Relaxed structures from a DFT study of S on As's site at the As core of the Lomer edge dislocation in GaAs (F-43m)

They can include metastable forms and reference structures, such as a clean host or a free molecule. Learned potentials proposed many of the starting structures, and made any amorphous part.

The defect in the dipole's cell (As279Ga280S, charge -1), relaxed in r2SCAN:
560
Lattice="19.9079 -20.1493 -2.0116 19.9108 20.1493 1.9971 0 0 16.0337" pbc="T T T"
Ga 20.043 -17.931 -0.015
As 18.118 -16.503 -0.03
As 22.109 -16.523 -0.007
Ga 24.443 -12.276 -0.006
Ga 20.458 -12.229 -0.004
Ga 16.552 -12.14 -0.005
Ga 12.634 -11.984 -0.005
As 26.516 -10.891 -0.01
As 22.468 -10.799 -0.006
As 10.618 -10.676 -0.005
As 14.641 -10.68 -0.005
As 18.537 -10.75 -0.007
Ga 8.631 -6.675 -0.003
Ga 12.6 -6.675 -0.005
Ga 16.501 -6.562 -0.005
Ga 20.375 -6.471 -0.007
Ga 24.388 -6.465 -0.009
Ga 28.472 -6.404 -0.01
Ga 32.532 -6.418 -0.012
As 10.614 -5.363 -0.004
As 6.725 -5.221 -0.003
As 14.505 -5.225 -0.005
As 18.358 -5.036 -0.006
As 22.324 -5.025 -0.008
As 26.364 -4.98 -0.007
As 34.647 -5.009 -0.015
As 30.504 -4.889 -0.011
Ga 9.404 -1.24 -0.004
Ga 11.837 -1.241 -0.004
Ga 36.805 -1.026 -0.016
Ga 5.572 -0.82 -0.002
Ga 15.683 -0.822 -0.006
Ga 1.57 -0.652 0
Ga 19.696 -0.739 -0.007
Ga 23.735 -0.696 -0.006
Ga 33.177 -0.661 -0.011
Ga 27.792 -0.629 -0.01
As 19.567 -19.387 1.953
Ga 18.328 -15.09 1.992
Ga 22.279 -15.117 2.012
As 20.349 -13.653 1.997
As 24.363 -13.73 1.998
As 16.491 -13.532 1.989
Ga 18.536 -9.356 1.998
Ga 22.466 -9.355 1.999
Ga 26.503 -9.405 1.995
Ga 10.617 -9.333 2
Ga 14.63 -9.334 1.999
As 8.606 -8.017 2.001
As 12.626 -8.018 1.999
As 16.58 -7.932 1.999
As 20.475 -7.896 1.997
As 24.473 -7.926 1.997
As 28.501 -7.897 1.995
Ga 10.614 -4.031 2.001
Ga 6.841 -3.861 2.002
Ga 14.39 -3.863 2
Ga 18.165 -3.622 1.998
Ga 22.135 -3.592 1.996
Ga 34.724 -3.587 2.015
Ga 26.226 -3.521 1.997
Ga 30.492 -3.392 1.997
As 8.79 -2.512 2.001
As 12.44 -2.516 2.001
As 5.119 -2.206 2.001
As 16.113 -2.214 1.999
As 20.051 -2.144 1.997
As 24.061 -2.117 1.998
As 28.212 -2.016 1.995
As 32.783 -2.031 2.004
Ga 8.204 1.911 2.003
Ga 13.056 1.907 2
Ga 4.097 2.114 2.015
Ga 17.183 2.1 1.997
Ga 21.196 2.149 1.998
Ga 25.114 2.215 1.995
Ga 35.976 2.207 2.013
Ga 28.794 2.675 1.998
Ga 32.271 2.664 1.994
As 10.625 3.103 2.001
As 6.268 3.475 2.005
As 14.995 3.466 1.999
As 19.101 3.585 1.999
As 23.06 3.655 1.996
As 26.771 3.933 1.996
As 34.303 3.916 1.986
As 30.537 4.267 1.992
Ga 8.604 7.713 2.002
Ga 12.632 7.71 2.001
Ga 16.709 7.859 2
Ga 20.695 7.908 1.997
Ga 24.595 8.01 1.996
Ga 28.511 8.169 1.993
As 10.616 9.23 2.001
As 14.63 9.251 2.001
As 18.681 9.342 1.997
As 22.607 9.4 1.997
As 26.503 9.474 1.994
Ga 24.636 13.597 1.995
Ga 16.731 13.669 1.999
Ga 20.767 13.674 1.997
As 18.804 15.112 1.999
As 22.773 15.126 1.996
As 36.913 -2.213 2.07
Ga 19.955 -17.989 3.987
As 22.053 -16.559 3.998
As 18.092 -16.487 4.001
Ga 24.44 -12.281 4.003
Ga 16.555 -12.15 3.996
Ga 20.455 -12.233 4.003
Ga 12.635 -11.985 4.002
As 26.513 -10.893 3.999
As 18.536 -10.753 4
As 22.465 -10.802 4.002
As 10.618 -10.677 4.003
As 14.645 -10.687 4
Ga 8.631 -6.675 4.005
Ga 12.601 -6.677 4.005
Ga 16.502 -6.563 4.003
Ga 20.375 -6.472 4.002
Ga 24.389 -6.465 4
Ga 28.474 -6.403 4.001
Ga 32.537 -6.417 4.007
As 10.616 -5.365 4.005
As 6.725 -5.221 4.005
As 14.505 -5.225 4.004
As 18.358 -5.036 4.002
As 22.324 -5.025 4
As 26.365 -4.98 4.002
As 34.653 -5.012 4.021
As 30.508 -4.89 4.003
Ga 9.403 -1.239 4.005
Ga 11.837 -1.24 4.004
Ga 5.561 -0.816 4.008
Ga 15.684 -0.822 4.003
Ga 1.549 -0.726 4.015
Ga 19.697 -0.738 4.001
Ga 23.736 -0.696 4.002
Ga 37.306 -0.672 4.002
Ga 27.796 -0.627 3.999
Ga 33.238 -0.638 4.002
As 7.757 0.531 4.006
As 13.485 0.527 4.004
As 3.689 0.706 4.009
As 17.557 0.697 4.001
As 21.59 0.748 4.003
As 25.614 0.837 4
As 35.431 0.844 4.003
As 29.28 1.334 4
As 31.769 1.332 3.997
Ga 10.622 4.628 4.006
Ga 6.417 4.915 4.012
Ga 14.833 4.907 4.003
Ga 18.886 5.007 4.003
Ga 22.841 5.065 4
Ga 26.68 5.304 4
Ga 34.381 5.294 3.991
Ga 30.53 5.569 3.996
As 8.591 6.21 4.007
As 12.653 6.206 4.005
As 16.797 6.407 4.004
As 20.806 6.489 4.001
As 24.665 6.634 4.001
As 28.52 6.834 3.997
As 32.543 6.828 3.994
Ga 10.607 10.733 4.007
Ga 14.63 10.738 4.007
Ga 18.677 10.787 4.002
Ga 22.607 10.794 4.001
Ga 26.511 10.821 3.999
As 12.622 12.245 4.009
As 16.663 12.216 4.005
As 24.558 12.225 3.998
As 20.664 12.254 4.003
Ga 19.004 16.544 3.99
Ga 22.956 16.565 3.982
As 21.059 18.061 3.98
As 19.558 -19.393 6.004
Ga 18.315 -15.077 6.007
Ga 22.263 -15.136 6.003
As 20.345 -13.654 6.006
As 24.351 -13.739 6.002
As 16.481 -13.521 6.006
Ga 18.534 -9.359 6.006
Ga 22.465 -9.357 6.006
Ga 26.503 -9.405 6.002
Ga 10.618 -9.335 6.008
Ga 14.633 -9.342 6.007
As 8.607 -8.018 6.009
As 12.629 -8.023 6.007
As 16.58 -7.934 6.007
As 20.475 -7.898 6.005
As 24.473 -7.927 6.004
As 28.503 -7.897 6.003
Ga 10.618 -4.031 6.009
Ga 6.846 -3.86 6.01
Ga 14.391 -3.863 6.008
Ga 18.167 -3.622 6.006
Ga 22.137 -3.592 6.004
Ga 26.231 -3.519 6.005
Ga 34.803 -3.516 6.001
Ga 30.514 -3.381 6.003
As 8.794 -2.513 6.009
As 12.442 -2.515 6.009
As 5.123 -2.209 6.011
As 16.114 -2.214 6.007
As 20.053 -2.144 6.005
As 24.064 -2.117 6.006
As 36.988 -2.113 5.995
As 28.219 -2.016 6.003
As 32.815 -2.017 6.006
Ga 8.193 1.911 6.011
Ga 13.055 1.907 6.008
Ga 4.066 2.108 6.015
Ga 17.182 2.1 6.006
Ga 21.196 2.149 6.007
Ga 25.113 2.215 6.004
Ga 35.952 2.219 6.007
Ga 28.792 2.672 6.005
Ga 32.263 2.671 6.001
As 10.621 3.102 6.009
As 6.25 3.469 6.012
As 14.994 3.465 6.008
As 19.1 3.585 6.008
As 23.059 3.655 6.005
As 26.77 3.932 6.004
As 34.287 3.928 5.999
As 30.528 4.27 6.002
Ga 8.603 7.713 6.012
Ga 12.632 7.71 6.01
Ga 16.709 7.86 6.009
Ga 20.695 7.91 6.005
Ga 24.595 8.01 6.005
Ga 28.511 8.169 6.001
As 10.616 9.23 6.011
As 14.631 9.251 6.011
As 18.681 9.343 6.006
As 22.608 9.401 6.005
As 26.503 9.474 6.002
Ga 24.631 13.605 5.995
Ga 16.746 13.679 6.007
Ga 20.767 13.682 6.004
As 18.815 15.129 6.007
As 22.771 15.141 5.99
Ga 19.955 -17.989 8.021
As 22.053 -16.56 8.008
As 18.092 -16.487 8.013
Ga 24.439 -12.282 8.002
Ga 16.554 -12.15 8.015
Ga 20.454 -12.234 8.009
Ga 12.634 -11.985 8.014
As 26.513 -10.895 8.004
As 18.535 -10.753 8.011
As 22.465 -10.803 8.01
As 10.618 -10.676 8.014
As 14.644 -10.686 8.014
Ga 8.633 -6.675 8.013
Ga 12.602 -6.678 8.01
Ga 16.502 -6.563 8.011
Ga 20.376 -6.472 8.009
Ga 24.391 -6.464 8.007
Ga 28.479 -6.399 8.006
Ga 32.556 -6.396 8.005
As 10.618 -5.365 8.012
As 6.727 -5.222 8.014
As 14.506 -5.225 8.011
As 18.359 -5.036 8.01
As 22.326 -5.025 8.008
As 26.368 -4.979 8.009
As 34.678 -4.979 8.002
As 30.516 -4.882 8.006
Ga 9.403 -1.238 8.013
Ga 11.837 -1.24 8.013
Ga 5.559 -0.817 8.015
Ga 15.684 -0.822 8.011
Ga 1.545 -0.726 8.017
Ga 19.697 -0.739 8.01
Ga 23.736 -0.696 8.01
Ga 37.32 -0.688 8.001
Ga 27.797 -0.627 8.007
Ga 33.253 -0.627 8.006
As 7.756 0.53 8.014
As 13.485 0.527 8.012
As 3.685 0.703 8.017
As 17.557 0.697 8.01
As 21.59 0.748 8.011
As 25.614 0.836 8.008
As 35.443 0.84 8.005
As 29.281 1.334 8.009
As 31.77 1.333 8.003
Ga 10.62 4.628 8.013
Ga 6.409 4.912 8.015
Ga 14.832 4.907 8.012
Ga 18.886 5.008 8.012
Ga 22.84 5.066 8.009
Ga 26.679 5.304 8.008
Ga 34.376 5.301 8.003
Ga 30.526 5.571 8.006
As 8.586 6.206 8.014
As 12.652 6.205 8.013
As 16.798 6.407 8.013
As 20.806 6.49 8.009
As 24.664 6.635 8.009
As 28.517 6.837 8.007
As 32.537 6.833 8.005
Ga 10.609 10.734 8.017
Ga 14.636 10.741 8.014
Ga 18.679 10.79 8.01
Ga 22.608 10.797 8.008
Ga 26.509 10.824 8.004
As 12.626 12.246 8.021
As 16.668 12.221 8.013
As 24.557 12.231 8.002
As 20.666 12.258 8.009
Ga 22.979 16.537 8.007
Ga 19.007 16.563 8.012
As 21.091 18.016 8.011
Ga 18.328 -15.09 10.022
Ga 22.279 -15.117 9.994
As 20.349 -13.653 10.016
As 24.363 -13.73 10.007
As 16.49 -13.531 10.023
Ga 18.536 -9.356 10.013
Ga 22.467 -9.355 10.012
Ga 26.503 -9.405 10.007
Ga 10.616 -9.333 10.018
Ga 14.63 -9.334 10.015
As 8.606 -8.016 10.018
As 12.626 -8.018 10.016
As 16.58 -7.932 10.015
As 20.476 -7.896 10.013
As 24.474 -7.926 10.012
As 28.503 -7.897 10.007
Ga 10.618 -4.032 10.016
Ga 6.846 -3.86 10.018
Ga 14.391 -3.863 10.016
Ga 18.167 -3.623 10.014
Ga 22.137 -3.592 10.012
Ga 26.231 -3.519 10.013
Ga 34.803 -3.516 10.004
Ga 30.513 -3.381 10.009
As 8.794 -2.513 10.016
As 12.442 -2.515 10.017
As 5.123 -2.209 10.019
As 16.114 -2.214 10.015
As 20.053 -2.144 10.013
As 24.064 -2.117 10.015
As 36.987 -2.114 10.007
As 28.218 -2.016 10.01
As 32.815 -2.017 10.006
Ga 8.193 1.91 10.018
Ga 13.055 1.907 10.016
Ga 4.066 2.108 10.019
Ga 17.182 2.099 10.014
Ga 21.196 2.148 10.015
Ga 25.113 2.215 10.012
Ga 35.952 2.219 10.004
Ga 28.791 2.672 10.013
Ga 32.263 2.67 10.005
As 10.62 3.101 10.017
As 6.25 3.469 10.018
As 14.995 3.465 10.016
As 19.1 3.585 10.016
As 23.059 3.656 10.013
As 26.769 3.932 10.012
As 34.287 3.928 10.008
As 30.528 4.27 10.01
Ga 8.602 7.711 10.016
Ga 12.633 7.71 10.017
Ga 16.711 7.86 10.016
Ga 20.696 7.911 10.013
Ga 24.595 8.013 10.013
Ga 28.508 8.173 10.011
As 10.615 9.227 10.017
As 14.633 9.252 10.018
As 18.683 9.344 10.014
As 22.608 9.404 10.013
As 26.5 9.48 10.012
Ga 24.639 13.593 10.012
Ga 16.749 13.685 10.016
Ga 20.767 13.683 10.014
As 18.815 15.13 10.016
As 22.782 15.123 10.013
As 19.567 -19.387 10.055
Ga 20.042 -17.931 12.023
As 18.118 -16.503 12.044
As 22.109 -16.524 12.012
Ga 24.443 -12.276 12.011
Ga 20.458 -12.229 12.017
Ga 16.552 -12.139 12.017
Ga 12.634 -11.984 12.021
As 26.516 -10.891 12.012
As 22.468 -10.799 12.017
As 10.618 -10.676 12.022
As 14.641 -10.68 12.019
As 18.537 -10.75 12.018
Ga 8.631 -6.674 12.023
Ga 12.6 -6.675 12.02
Ga 16.502 -6.562 12.019
Ga 20.375 -6.471 12.017
Ga 24.389 -6.465 12.016
Ga 28.474 -6.404 12.012
Ga 32.537 -6.417 12.003
As 10.615 -5.364 12.021
As 6.725 -5.22 12.023
As 14.505 -5.225 12.02
As 18.359 -5.036 12.019
As 22.325 -5.025 12.016
As 26.365 -4.98 12.017
As 34.653 -5.013 11.984
As 30.508 -4.89 12.008
Ga 9.403 -1.24 12.02
Ga 11.837 -1.24 12.021
Ga 5.561 -0.817 12.022
Ga 15.684 -0.822 12.019
Ga 1.549 -0.726 12.02
Ga 19.696 -0.739 12.018
Ga 23.735 -0.696 12.018
Ga 37.306 -0.672 12
Ga 27.795 -0.627 12.014
Ga 33.238 -0.638 12.011
As 7.757 0.531 12.022
As 13.485 0.526 12.02
As 3.689 0.705 12.025
As 17.557 0.697 12.018
As 21.59 0.748 12.019
As 25.613 0.836 12.016
As 35.431 0.844 12.007
As 29.28 1.334 12.017
As 31.769 1.331 12.009
Ga 10.622 4.628 12.02
Ga 6.416 4.914 12.018
Ga 14.833 4.907 12.02
Ga 18.887 5.008 12.02
Ga 22.841 5.066 12.017
Ga 26.68 5.305 12.016
Ga 34.381 5.295 12.015
Ga 30.529 5.57 12.014
As 8.59 6.209 12.021
As 12.654 6.205 12.021
As 16.798 6.407 12.021
As 20.807 6.49 12.017
As 24.665 6.635 12.017
As 28.519 6.836 12.015
As 32.542 6.829 12.016
Ga 10.609 10.733 12.017
Ga 14.636 10.741 12.021
Ga 18.679 10.79 12.019
Ga 22.608 10.797 12.018
Ga 26.509 10.825 12.019
As 12.626 12.245 12.013
As 16.668 12.221 12.018
As 24.556 12.232 12.023
As 20.666 12.258 12.019
Ga 22.979 16.537 12.019
Ga 19.008 16.563 12.019
As 21.091 18.016 12.019
As 36.913 -2.212 13.932
S 19.754 -19.222 14.021
Ga 18.319 -15.06 14.024
Ga 22.289 -15.103 14.02
As 24.37 -13.722 14.019
As 20.352 -13.647 14.023
As 16.481 -13.514 14.023
Ga 18.536 -9.355 14.022
Ga 22.467 -9.355 14.022
Ga 26.503 -9.405 14.018
Ga 10.617 -9.333 14.025
Ga 14.63 -9.334 14.024
As 8.606 -8.017 14.026
As 12.626 -8.018 14.025
As 16.58 -7.932 14.024
As 20.476 -7.896 14.022
As 24.474 -7.926 14.021
As 28.501 -7.897 14.017
Ga 10.614 -4.031 14.025
Ga 6.841 -3.86 14.027
Ga 14.39 -3.863 14.024
Ga 18.165 -3.622 14.023
Ga 22.135 -3.592 14.021
Ga 34.725 -3.587 13.991
Ga 26.225 -3.521 14.022
Ga 30.492 -3.392 14.014
As 8.79 -2.511 14.025
As 12.44 -2.516 14.025
As 5.119 -2.206 14.029
As 16.113 -2.214 14.024
As 20.051 -2.144 14.022
As 24.061 -2.117 14.023
As 28.211 -2.016 14.018
As 32.783 -2.031 14.008
Ga 8.204 1.91 14.025
Ga 13.056 1.906 14.024
Ga 4.097 2.113 14.019
Ga 17.183 2.099 14.022
Ga 21.196 2.149 14.023
Ga 25.114 2.216 14.02
Ga 35.976 2.207 13.997
Ga 28.794 2.675 14.02
Ga 32.271 2.665 14.011
As 10.625 3.102 14.025
As 6.268 3.475 14.025
As 14.995 3.465 14.024
As 19.101 3.585 14.024
As 23.06 3.656 14.021
As 26.771 3.933 14.02
As 34.302 3.917 14.021
As 30.536 4.267 14.018
Ga 8.604 7.713 14.024
Ga 12.633 7.71 14.024
Ga 16.71 7.859 14.024
Ga 20.695 7.909 14.022
Ga 24.595 8.01 14.022
Ga 28.511 8.17 14.019
As 10.617 9.23 14.023
As 14.631 9.251 14.024
As 18.682 9.343 14.022
As 22.608 9.401 14.021
As 26.503 9.474 14.021
Ga 24.631 13.606 14.029
Ga 16.746 13.679 14.025
Ga 20.767 13.682 14.024
As 18.815 15.129 14.024
As 22.77 15.141 14.036
As 7.761 0.533 16.031
As 13.485 0.526 16.029
As 3.717 0.725 16.034
As 17.557 0.697 16.026
As 21.59 0.748 16.028
As 25.612 0.837 16.024
As 35.396 0.875 16.022
As 29.273 1.336 16.025
As 31.758 1.335 16.02
Ga 10.623 4.628 16.03
Ga 6.42 4.916 16.032
Ga 14.833 4.907 16.028
Ga 18.886 5.007 16.028
Ga 22.841 5.065 16.025
Ga 26.68 5.304 16.025
Ga 34.382 5.298 16.02
Ga 30.53 5.568 16.022
As 8.593 6.211 16.03
As 12.654 6.206 16.029
As 16.798 6.407 16.029
As 20.806 6.489 16.026
As 24.665 6.634 16.025
As 28.52 6.834 16.023
As 32.542 6.83 16.022
Ga 10.607 10.733 16.028
Ga 14.63 10.738 16.029
Ga 18.677 10.786 16.027
Ga 22.607 10.794 16.026
Ga 26.511 10.821 16.024
As 12.622 12.245 16.026
As 16.663 12.216 16.026
As 24.558 12.225 16.026
As 20.664 12.254 16.025
Ga 19.004 16.544 16.041
Ga 22.956 16.565 16.044
As 21.059 18.061 16.049
